Relaxed structures from a DFT study of H2S adsorbed on β-Si3N4(0001) with 6.0 Cl and 6.0 NH per nm²

They can include metastable forms and reference structures, such as a clean host or a free molecule. Learned potentials proposed many of the starting structures, and made any amorphous part.

A slab (Cl9H29N60SSi45), relaxed in r2SCAN+rVV10 with the first 60 atoms held:
144
Lattice="13.1581 0 0 -6.5791 11.3953 0 0 0 26" pbc="T T F"
H 10.907 0.976 5
H 6.859 1.361 5
H 1.971 1.461 5
H 4.328 4.775 5
H 0.28 5.159 5
H 8.55 5.26 5
H -2.251 8.573 5
H 6.859 8.957 5
H 1.971 9.058 5
H 4.546 1.866 5.36
H -0.657 2.727 5.36
H 9.268 3.005 5.359
H -2.033 5.664 5.36
H 5.922 6.525 5.36
H 2.689 6.803 5.359
H 4.546 9.463 5.36
H -0.657 10.323 5.36
H -3.89 10.602 5.359
N 8.772 0 6.197
Si 10.487 0.212 6.197
Si 7.731 1.379 6.197
Si 1.52 2.207 6.197
N -0.203 2.392 6.197
N 4.609 2.426 6.197
N 8.752 2.779 6.197
N 2.193 3.798 6.197
Si 3.908 4.011 6.197
Si 1.152 5.177 6.197
Si 8.099 6.006 6.197
N -1.97 6.225 6.197
N 6.376 6.191 6.197
N 2.173 6.577 6.197
N -4.386 7.597 6.197
Si -2.672 7.809 6.197
Si 7.731 8.975 6.197
Si 1.52 9.804 6.197
N -0.203 9.989 6.197
N 4.609 10.023 6.197
N -4.406 10.375 6.197
N 4.386 0 7.649
N 10.985 1.02 7.649
N 1.97 1.372 7.649
N 6.782 1.406 7.649
Si 5.059 1.591 7.649
Si -1.152 2.42 7.649
Si 9.251 3.586 7.649
N -2.193 3.799 7.649
N 4.406 4.818 7.649
N 0.203 5.205 7.649
N 8.549 5.171 7.649
Si -1.52 5.389 7.649
Si 5.427 6.218 7.649
Si 2.672 7.384 7.649
N 4.386 7.597 7.649
N -2.173 8.617 7.649
N 1.97 8.969 7.649
N 6.782 9.003 7.649
Si 5.059 9.188 7.649
Si -1.152 10.017 7.649
Si -3.908 11.183 7.649
N 8.772 0 9.105
Si 10.488 0.206 9.098
Si 7.736 1.384 9.098
Si 1.513 2.209 9.099
N -0.214 2.388 9.098
N 4.618 2.418 9.098
N 8.755 2.789 9.097
N 2.193 3.798 9.105
Si 3.909 4.003 9.099
Si 1.157 5.182 9.098
Si 8.092 6.008 9.098
N -1.962 6.217 9.097
N 6.365 6.187 9.098
N 2.176 6.588 9.098
N -4.386 7.597 9.104
Si -2.67 7.803 9.098
Si 7.736 8.981 9.098
Si 1.512 9.806 9.098
N -0.215 9.986 9.099
N 4.617 10.015 9.098
N -4.404 10.387 9.098
N 8.562 5.182 10.549
N 4.386 0 10.648
N 10.968 1.026 10.551
N 1.983 1.383 10.551
N 6.786 1.391 10.551
Si 5.069 1.587 10.558
Si -1.159 2.413 10.557
Si 9.251 3.597 10.555
N -2.192 3.799 10.645
N 4.389 4.823 10.551
N 0.207 5.189 10.551
Si -1.51 5.386 10.557
Si 5.419 6.211 10.557
Si 2.669 7.395 10.557
N 4.386 7.596 10.648
N -2.19 8.621 10.551
N 1.982 8.98 10.551
N 6.785 8.986 10.55
Si 5.069 9.184 10.557
Si -1.161 10.009 10.559
Si -3.91 11.193 10.558
N -0.142 2.392 11.922
N 4.577 2.479 11.923
N 8.726 2.725 11.92
N 6.438 6.188 11.922
N -2.002 6.277 11.921
N 2.142 6.524 11.923
N -0.143 9.99 11.925
N 4.577 10.077 11.922
N -4.438 10.321 11.923
Si 10.465 0.221 11.993
Si 7.736 1.36 11.992
Si 1.538 2.221 11.994
Si 3.885 4.018 11.993
Si 1.156 5.154 11.992
Si 8.116 6.02 11.992
Si -2.694 7.816 11.994
Si 7.735 8.952 11.992
Si 1.535 9.822 11.99
N 8.771 0.001 12.062
N 2.192 3.798 12.06
N 8.771 7.596 12.058
H 4.567 1.948 12.785
H -0.599 2.655 12.786
H 9.179 2.993 12.785
H -2.002 5.749 12.784
H 5.981 6.451 12.786
H 2.615 6.773 12.782
H 4.59 9.554 12.788
H -0.6 10.255 12.789
H -3.975 10.58 12.785
Cl 10.966 1.097 13.798
Cl 2.05 1.348 13.796
Cl 6.726 1.368 13.794
Cl 4.386 4.899 13.796
Cl 0.143 5.149 13.797
Cl 8.627 5.146 13.796
Cl -2.193 8.697 13.791
Cl 2.049 8.943 13.797
Cl 6.722 8.945 13.796
H 0.4 10.172 15.766
S -0.584 10.605 16.57
H -0.85 9.361 16.995

A slab (Cl9H29N60SSi45), relaxed in r2SCAN+rVV10 with the first 60 atoms held:
144
Lattice="13.1581 0 0 -6.5791 11.3953 0 0 0 26" pbc="T T F"
H 10.907 0.976 5
H 6.859 1.361 5
H 1.971 1.461 5
H 4.328 4.775 5
H 0.28 5.159 5
H 8.55 5.26 5
H -2.251 8.573 5
H 6.859 8.957 5
H 1.971 9.058 5
H 4.546 1.866 5.36
H -0.657 2.727 5.36
H 9.268 3.005 5.359
H -2.033 5.664 5.36
H 5.922 6.525 5.36
H 2.689 6.803 5.359
H 4.546 9.463 5.36
H -0.657 10.323 5.36
H -3.89 10.602 5.359
N 8.772 0 6.197
Si 10.487 0.212 6.197
Si 7.731 1.379 6.197
Si 1.52 2.207 6.197
N -0.203 2.392 6.197
N 4.609 2.426 6.197
N 8.752 2.779 6.197
N 2.193 3.798 6.197
Si 3.908 4.011 6.197
Si 1.152 5.177 6.197
Si 8.099 6.006 6.197
N -1.97 6.225 6.197
N 6.376 6.191 6.197
N 2.173 6.577 6.197
N -4.386 7.597 6.197
Si -2.672 7.809 6.197
Si 7.731 8.975 6.197
Si 1.52 9.804 6.197
N -0.203 9.989 6.197
N 4.609 10.023 6.197
N -4.406 10.375 6.197
N 4.386 0 7.649
N 10.985 1.02 7.649
N 1.97 1.372 7.649
N 6.782 1.406 7.649
Si 5.059 1.591 7.649
Si -1.152 2.42 7.649
Si 9.251 3.586 7.649
N -2.193 3.799 7.649
N 4.406 4.818 7.649
N 0.203 5.205 7.649
N 8.549 5.171 7.649
Si -1.52 5.389 7.649
Si 5.427 6.218 7.649
Si 2.672 7.384 7.649
N 4.386 7.597 7.649
N -2.173 8.617 7.649
N 1.97 8.969 7.649
N 6.782 9.003 7.649
Si 5.059 9.188 7.649
Si -1.152 10.017 7.649
Si -3.908 11.183 7.649
N 8.772 0 9.105
Si 10.488 0.206 9.098
Si 7.736 1.384 9.098
Si 1.513 2.209 9.099
N -0.214 2.388 9.098
N 4.617 2.418 9.098
N 8.755 2.789 9.097
N 2.193 3.798 9.105
Si 3.909 4.003 9.099
Si 1.157 5.182 9.098
Si 8.092 6.008 9.098
N -1.962 6.217 9.097
N 6.365 6.187 9.098
N 2.176 6.588 9.097
N -4.386 7.597 9.104
Si -2.67 7.803 9.098
Si 7.736 8.981 9.098
Si 1.512 9.806 9.098
N -0.215 9.986 9.099
N 4.617 10.015 9.098
N -4.404 10.387 9.098
N 8.562 5.182 10.55
N 1.983 8.98 10.55
N 4.386 0 10.649
N 10.968 1.026 10.55
N 1.983 1.383 10.551
N 6.786 1.39 10.55
Si 5.069 1.587 10.558
Si -1.16 2.413 10.557
Si 9.25 3.597 10.556
N -2.192 3.799 10.646
N 4.389 4.823 10.551
N 0.207 5.189 10.551
Si -1.51 5.386 10.557
Si 5.419 6.211 10.558
Si 2.67 7.395 10.557
N 4.386 7.596 10.648
N -2.19 8.622 10.551
N 6.785 8.986 10.55
Si 5.069 9.184 10.557
Si -1.16 10.009 10.56
Si -3.91 11.193 10.558
N -0.142 2.392 11.923
N 4.578 2.48 11.923
N 8.724 2.725 11.92
N 6.437 6.188 11.922
N -2.002 6.277 11.922
N 2.142 6.523 11.922
N -0.142 9.988 11.925
N 4.577 10.077 11.922
N -4.438 10.321 11.923
Si 10.465 0.221 11.992
Si 7.735 1.358 11.992
Si 1.537 2.221 11.994
Si 3.885 4.018 11.993
Si 1.156 5.154 11.992
Si 8.116 6.02 11.992
Si -2.695 7.816 11.993
Si 7.734 8.952 11.993
Si 1.537 9.82 11.99
N 8.771 0.001 12.062
N 2.192 3.798 12.06
N 8.77 7.596 12.058
H 4.565 1.948 12.784
H -0.599 2.656 12.786
H 9.177 2.992 12.785
H -2.006 5.748 12.784
H 5.981 6.452 12.786
H 2.613 6.775 12.782
H 4.586 9.553 12.787
H -0.598 10.245 12.793
H -3.98 10.583 12.786
Cl 10.966 1.097 13.798
Cl 2.05 1.348 13.796
Cl 6.724 1.359 13.794
Cl 4.385 4.899 13.796
Cl 8.627 5.146 13.796
Cl 0.144 5.151 13.797
Cl -2.196 8.699 13.792
Cl 2.055 8.943 13.795
Cl 6.721 8.945 13.796
H 0.725 10.658 15.959
H -0.146 8.961 16.232
S -0.294 10.207 16.708

A slab (Cl9H29N60SSi45), relaxed in r2SCAN+rVV10 with the first 60 atoms held:
144
Lattice="13.1581 0 0 -6.5791 11.3953 0 0 0 26" pbc="T T F"
H 10.907 0.976 5
H 6.859 1.361 5
H 1.971 1.461 5
H 4.328 4.775 5
H 0.28 5.159 5
H 8.55 5.26 5
H -2.251 8.573 5
H 6.859 8.957 5
H 1.971 9.058 5
H 4.546 1.866 5.36
H -0.657 2.727 5.36
H 9.268 3.005 5.359
H -2.033 5.664 5.36
H 5.922 6.525 5.36
H 2.689 6.803 5.359
H 4.546 9.463 5.36
H -0.657 10.323 5.36
H -3.89 10.602 5.359
N 8.772 0 6.197
Si 10.487 0.212 6.197
Si 7.731 1.379 6.197
Si 1.52 2.207 6.197
N -0.203 2.392 6.197
N 4.609 2.426 6.197
N 8.752 2.779 6.197
N 2.193 3.798 6.197
Si 3.908 4.011 6.197
Si 1.152 5.177 6.197
Si 8.099 6.006 6.197
N -1.97 6.225 6.197
N 6.376 6.191 6.197
N 2.173 6.577 6.197
N -4.386 7.597 6.197
Si -2.672 7.809 6.197
Si 7.731 8.975 6.197
Si 1.52 9.804 6.197
N -0.203 9.989 6.197
N 4.609 10.023 6.197
N -4.406 10.375 6.197
N 4.386 0 7.649
N 10.985 1.02 7.649
N 1.97 1.372 7.649
N 6.782 1.406 7.649
Si 5.059 1.591 7.649
Si -1.152 2.42 7.649
Si 9.251 3.586 7.649
N -2.193 3.799 7.649
N 4.406 4.818 7.649
N 0.203 5.205 7.649
N 8.549 5.171 7.649
Si -1.52 5.389 7.649
Si 5.427 6.218 7.649
Si 2.672 7.384 7.649
N 4.386 7.597 7.649
N -2.173 8.617 7.649
N 1.97 8.969 7.649
N 6.782 9.003 7.649
Si 5.059 9.188 7.649
Si -1.152 10.017 7.649
Si -3.908 11.183 7.649
N 8.772 0 9.105
Si 10.488 0.205 9.098
Si 7.736 1.384 9.098
Si 1.513 2.209 9.099
N -0.214 2.388 9.097
N 4.618 2.418 9.098
N 8.755 2.789 9.097
N 2.193 3.798 9.104
Si 3.91 4.003 9.099
Si 1.157 5.182 9.098
Si 8.091 6.008 9.098
N -1.962 6.217 9.097
N 6.364 6.187 9.098
N 2.176 6.588 9.098
N -4.386 7.597 9.105
Si -2.669 7.802 9.098
Si 7.736 8.981 9.099
Si 1.512 9.806 9.099
N -0.215 9.986 9.098
N 4.617 10.015 9.098
N -4.404 10.387 9.098
N 8.562 5.182 10.55
N 4.386 0 10.646
N 10.969 1.024 10.55
N 1.981 1.383 10.551
N 6.787 1.392 10.551
Si 5.069 1.588 10.559
Si -1.161 2.413 10.556
Si 9.25 3.598 10.555
N -2.192 3.798 10.643
N 4.39 4.822 10.552
N 0.207 5.189 10.55
Si -1.509 5.385 10.555
Si 5.418 6.21 10.558
Si 2.669 7.395 10.558
N 4.386 7.597 10.648
N -2.189 8.621 10.551
N 1.98 8.98 10.552
N 6.786 8.987 10.552
Si 5.07 9.184 10.558
Si -1.161 10.01 10.558
Si -3.91 11.194 10.559
N -0.144 2.395 11.921
N 4.577 2.477 11.925
N 8.728 2.726 11.919
N 6.437 6.19 11.922
N -2.002 6.274 11.92
N 2.141 6.524 11.923
N -0.144 9.994 11.924
N 4.578 10.076 11.923
N -4.433 10.321 11.924
Si 10.465 0.22 11.993
Si 7.738 1.36 11.992
Si 1.535 2.222 11.994
Si 3.885 4.016 11.994
Si 1.156 5.154 11.992
Si 8.116 6.02 11.992
Si -2.693 7.813 11.991
Si 7.737 8.954 11.993
Si 1.534 9.822 11.993
N 8.772 0.001 12.061
N 2.192 3.798 12.059
N -4.386 7.596 12.059
H 4.561 1.944 12.786
H -0.601 2.657 12.784
H 9.183 2.991 12.783
H -2.001 5.747 12.783
H 5.98 6.451 12.787
H 2.605 6.782 12.785
H 4.578 9.548 12.786
H -0.602 10.273 12.784
H -3.972 10.583 12.787
Cl 10.967 1.097 13.797
Cl 2.044 1.35 13.794
Cl 6.732 1.367 13.795
Cl 4.386 4.897 13.797
Cl 0.143 5.15 13.796
Cl 8.626 5.146 13.796
Cl -2.19 8.688 13.794
Cl 2.041 8.948 13.8
Cl 6.725 8.948 13.798
H -0.949 10.607 16.194
S 4.578 0.032 16.34
H -2.805 10.411 16.692

A slab (Cl9H29N60SSi45), relaxed in r2SCAN+rVV10 with the first 60 atoms held:
144
Lattice="13.1581 0 0 -6.5791 11.3953 0 0 0 26" pbc="T T F"
H 10.907 0.976 5
H 6.859 1.361 5
H 1.971 1.461 5
H 4.328 4.775 5
H 0.28 5.159 5
H 8.55 5.26 5
H -2.251 8.573 5
H 6.859 8.957 5
H 1.971 9.058 5
H 4.546 1.866 5.36
H -0.657 2.727 5.36
H 9.268 3.005 5.359
H -2.033 5.664 5.36
H 5.922 6.525 5.36
H 2.689 6.803 5.359
H 4.546 9.463 5.36
H -0.657 10.323 5.36
H -3.89 10.602 5.359
N 8.772 0 6.197
Si 10.487 0.212 6.197
Si 7.731 1.379 6.197
Si 1.52 2.207 6.197
N -0.203 2.392 6.197
N 4.609 2.426 6.197
N 8.752 2.779 6.197
N 2.193 3.798 6.197
Si 3.908 4.011 6.197
Si 1.152 5.177 6.197
Si 8.099 6.006 6.197
N -1.97 6.225 6.197
N 6.376 6.191 6.197
N 2.173 6.577 6.197
N -4.386 7.597 6.197
Si -2.672 7.809 6.197
Si 7.731 8.975 6.197
Si 1.52 9.804 6.197
N -0.203 9.989 6.197
N 4.609 10.023 6.197
N -4.406 10.375 6.197
N 4.386 0 7.649
N 10.985 1.02 7.649
N 1.97 1.372 7.649
N 6.782 1.406 7.649
Si 5.059 1.591 7.649
Si -1.152 2.42 7.649
Si 9.251 3.586 7.649
N -2.193 3.799 7.649
N 4.406 4.818 7.649
N 0.203 5.205 7.649
N 8.549 5.171 7.649
Si -1.52 5.389 7.649
Si 5.427 6.218 7.649
Si 2.672 7.384 7.649
N 4.386 7.597 7.649
N -2.173 8.617 7.649
N 1.97 8.969 7.649
N 6.782 9.003 7.649
Si 5.059 9.188 7.649
Si -1.152 10.017 7.649
Si -3.908 11.183 7.649
N 8.772 0 9.105
Si 10.488 0.205 9.098
Si 7.736 1.384 9.098
Si 1.513 2.209 9.098
N -0.214 2.389 9.097
N 4.618 2.418 9.098
N 8.755 2.79 9.097
N 2.193 3.798 9.105
Si 3.91 4.003 9.099
Si 1.157 5.182 9.098
Si 8.091 6.008 9.098
N -1.962 6.217 9.097
N 6.364 6.187 9.098
N 2.176 6.588 9.098
N -4.386 7.597 9.105
Si -2.669 7.803 9.098
Si 7.736 8.981 9.099
Si 1.512 9.806 9.099
N -0.215 9.985 9.098
N 4.618 10.015 9.098
N -4.404 10.387 9.098
N 10.969 1.025 10.55
N 4.386 0 10.646
N 1.981 1.383 10.55
N 6.787 1.391 10.551
Si 5.07 1.587 10.558
Si -1.162 2.413 10.555
Si 9.249 3.597 10.555
N -2.193 3.798 10.643
N 4.39 4.822 10.552
N 0.207 5.188 10.55
N 8.561 5.182 10.55
Si -1.51 5.385 10.555
Si 5.418 6.211 10.558
Si 2.669 7.396 10.558
N 4.386 7.597 10.648
N -2.189 8.621 10.551
N 1.981 8.981 10.552
N 6.787 8.989 10.552
Si 5.07 9.185 10.558
Si -1.16 10.009 10.559
Si -3.909 11.194 10.558
N -0.144 2.395 11.92
N 4.575 2.476 11.924
N 8.726 2.726 11.92
N 6.437 6.191 11.923
N -2.003 6.274 11.92
N 2.142 6.523 11.923
N -0.143 9.992 11.925
N 4.579 10.077 11.923
N -4.432 10.322 11.924
Si 10.465 0.22 11.992
Si 7.737 1.359 11.993
Si 1.533 2.224 11.99
Si 3.885 4.016 11.993
Si 1.156 5.155 11.992
Si 8.116 6.021 11.992
Si -2.692 7.813 11.993
Si 7.738 8.954 11.993
Si 1.535 9.821 11.994
N 8.772 0.001 12.059
N 2.192 3.799 12.06
N -4.386 7.596 12.06
H 4.571 1.944 12.786
H -0.602 2.658 12.783
H 9.181 2.991 12.784
H -2.002 5.746 12.784
H 5.98 6.457 12.786
H 2.597 6.789 12.787
H 4.572 9.547 12.785
H -0.599 10.267 12.788
H -3.957 10.573 12.782
Cl 10.967 1.1 13.796
Cl 2.038 1.35 13.794
Cl 6.729 1.357 13.793
Cl 4.388 4.893 13.799
Cl 8.625 5.147 13.797
Cl 0.144 5.151 13.797
Cl -2.187 8.686 13.794
Cl 2.048 8.947 13.797
Cl 6.727 8.95 13.799
H -3.452 10.964 16.33
S -2.164 11.338 16.349
H 4.086 1.241 16.431
